Relaxed point defects in NbRuP (Pnma)

Each is one defect in a periodic cell, named by the atoms that it adds and removes. Nearby atoms may have rearranged, and its site needn't be the most stable one. Unless it was free, the lattice is the bulk crystal's, which may come from another functional.

One interstitial H atom (HNb16P16Ru16), relaxed in r2SCAN with the lattice free:
49
Lattice="6.3517 0 7.1767 6.3559 0 -7.1805 -6.3538 7.4369 0.0019" pbc="T T T"
P 4.627 2.791 -6.317
Nb 6.498 0.934 -5.978
Nb 3.307 4.649 -4.856
P 1.452 6.504 -4.51
Ru 5.424 2.781 -4.075
Ru -0.927 6.51 -4.061
Ru 7.266 0.932 -3.176
Ru 0.905 4.649 -3.148
P 4.866 4.649 -2.771
P 4.869 0.928 -2.737
P -1.467 4.649 -2.72
Nb 3.01 2.8 -2.387
Nb -3.337 6.509 -2.395
Nb 3.01 6.499 -2.387
Nb 6.184 2.721 -1.258
Nb -0.167 2.772 -1.256
Nb -0.167 6.527 -1.256
P 1.712 0.938 -0.925
P 8.066 0.924 -0.927
P 1.684 4.649 -0.912
H 5.86 4.649 -0.557
Ru 4.069 0.922 -0.488
Ru 10.423 0.94 -0.49
Ru -2.26 4.649 -0.478
Ru 4.101 4.649 -0.48
Ru 2.247 2.795 0.422
Ru 8.585 2.802 0.403
Ru -4.122 6.497 0.407
Ru 2.247 6.504 0.422
P 4.605 2.761 0.891
P -1.729 6.508 0.863
P 4.605 6.538 0.891
Nb 6.496 0.928 1.201
Nb 0.143 4.649 1.213
Nb 6.499 4.649 1.232
Nb 3.309 0.916 2.324
Nb 9.663 0.946 2.322
Nb 3.31 4.649 2.34
P 1.446 2.798 2.673
P 7.803 2.795 2.666
P 1.446 6.501 2.673
Ru 5.425 2.789 3.115
Ru -0.932 6.517 3.106
Ru 7.263 0.93 4.003
Ru 0.889 4.649 4.043
P 4.867 0.934 4.442
Nb 3.015 2.79 4.781
Nb -0.172 6.578 5.922
P 1.751 4.649 6.229
